Relaxed structures from a DFT study of an adlayer of SiCl on Si-terminated Mo5Si3(110)

They can include metastable forms and reference structures, such as a clean host or a free molecule. Learned potentials proposed many of the starting structures, and made any amorphous part.

A slab (Cl11Mo30Si35), relaxed in rev-vdW-DF2 with the first 21 atoms held:
76
Lattice="10.0396 0 0 -0.743 10.012 0 0 0 25" pbc="T T F"
Si 9.141 0.834 6
Si 7.344 2.503 6
Si 5.547 4.172 6
Si 3.75 5.84 6
Si 1.953 7.509 6
Si 0.156 9.178 6
Mo 6.842 0.161 7.01
Mo 1.4 1.508 7.01
Mo 3.248 3.498 7.01
Mo 7.846 4.845 7.01
Mo -0.346 6.835 7.01
Mo 4.251 8.183 7.01
Si 4.121 0.834 7.129
Si 0.527 4.172 7.129
Si 6.973 7.509 7.129
Mo 8.93 2.409 8.058
Mo 5.758 2.597 8.058
Mo 5.335 5.746 8.058
Mo 2.164 5.935 8.058
Mo 1.741 9.083 8.058
Mo 8.61 9.272 8.058
Si 3.869 4.179 9.346
Mo 5.013 0.009 9.448
Si 0.779 0.841 9.403
Si 7.462 0.824 9.407
Mo 3.234 1.654 9.441
Mo 1.427 3.336 9.434
Si 7.231 4.175 9.368
Mo 7.886 6.686 9.41
Si 0.284 7.524 9.38
Si 3.603 7.501 9.358
Mo 6.089 8.33 9.441
Mo -0.354 4.99 9.465
Mo 8.95 2.376 10.748
Mo 5.775 2.595 10.728
Mo 5.313 5.734 10.731
Mo 2.132 5.916 10.753
Mo 1.748 9.136 10.754
Mo 8.626 9.298 10.777
Mo 3.255 3.503 11.73
Si 7.062 7.433 11.741
Mo 4.281 8.13 11.677
Si 4.137 0.823 11.834
Si 0.558 4.135 11.793
Mo 7.787 4.845 11.825
Mo -0.33 6.842 11.796
Mo 6.843 0.107 11.935
Mo 1.483 1.525 11.893
Si 1.979 7.545 12.709
Si 7.353 2.488 12.763
Si 5.507 4.117 12.831
Si 3.719 5.817 12.8
Si 0.117 9.169 12.814
Si 9.136 0.883 12.892
Si 9.215 4.293 13.785
Si 6.147 8.378 13.764
Si 5.582 0.824 13.948
Si 6.774 5.865 13.921
Si 2.532 2.71 13.994
Cl -0.233 6.404 14.284
Si 2.084 0.341 14.49
Si 4.748 2.857 14.667
Si 4.468 7.008 14.738
Si 2.496 8.291 14.9
Si 9.229 2.15 14.953
Cl 1.793 4.227 15.312
Cl 7.52 8.668 15.327
Cl 7.497 5.166 15.82
Cl 4.53 9.981 15.944
Cl 7.676 2.018 16.328
Si 0.812 1.051 16.359
Cl 4.827 3.354 16.659
Cl 1.562 7.75 16.686
Cl 4.861 6.668 16.774
Cl 9.127 9.775 17.64
Cl 1.954 2.089 17.724

A slab (Cl11Mo30Si35), relaxed in rev-vdW-DF2 with the first 21 atoms held:
76
Lattice="10.0396 0 0 -0.743 10.012 0 0 0 25" pbc="T T F"
Si 9.141 0.834 6
Si 7.344 2.503 6
Si 5.547 4.172 6
Si 3.75 5.84 6
Si 1.953 7.509 6
Si 0.156 9.178 6
Mo 6.842 0.161 7.01
Mo 1.4 1.508 7.01
Mo 3.248 3.498 7.01
Mo 7.846 4.845 7.01
Mo -0.346 6.835 7.01
Mo 4.251 8.183 7.01
Si 4.121 0.834 7.129
Si 0.527 4.172 7.129
Si 6.973 7.509 7.129
Mo 8.93 2.409 8.058
Mo 5.758 2.597 8.058
Mo 5.335 5.746 8.058
Mo 2.164 5.935 8.058
Mo 1.741 9.083 8.058
Mo 8.61 9.272 8.058
Si 3.643 7.514 9.341
Mo 5.021 0.025 9.445
Si 0.768 0.832 9.363
Si 7.442 0.834 9.44
Mo 1.421 3.331 9.393
Si 3.852 4.146 9.435
Si 7.227 4.183 9.398
Mo -0.36 5.003 9.433
Mo 7.874 6.684 9.401
Si 0.269 7.517 9.39
Mo 6.095 8.355 9.424
Mo 3.237 1.662 9.49
Mo 8.915 2.357 10.744
Mo 5.312 5.721 10.711
Mo 2.184 5.946 10.711
Mo 1.756 9.109 10.698
Mo 5.758 2.637 10.755
Mo 8.632 9.303 10.772
Mo 1.436 1.527 11.743
Si 0.58 4.116 11.657
Si 6.991 7.507 11.674
Mo 4.22 8.123 11.698
Si 4.192 0.778 11.848
Mo -0.354 6.926 11.814
Mo 7.869 4.921 11.913
Mo 3.163 3.65 11.991
Mo 6.828 0.152 12.126
Si 7.386 2.566 12.703
Si 5.592 4.263 12.826
Si 1.959 7.499 12.776
Si 0.306 9.266 12.79
Si 9.19 0.815 12.928
Si 3.939 6.007 13.063
Si 9.457 4.271 13.749
Si 5.765 8.208 13.764
Si 2.712 1.308 13.853
Si 1.646 5.234 13.856
Si 7.224 6.21 14.011
Si 5.936 1.076 14.312
Si 4.403 2.876 14.358
Cl 9.042 7.438 14.394
Si 2.164 9.004 14.721
Si 9.48 2.137 14.88
Si 4.005 7.407 15.113
Cl 7.468 2.083 15.851
Cl 1.661 5.255 15.994
Cl 7.269 5.427 15.969
Cl 5.219 0.171 16.171
Cl 4.471 3.69 16.248
Cl 1.144 8.742 16.518
Cl 4.414 7 17.116
Si 0.168 1.933 17.187
Cl 2.159 1.891 17.607
Cl 9.314 0.256 17.978
Cl 9.425 3.567 18.163
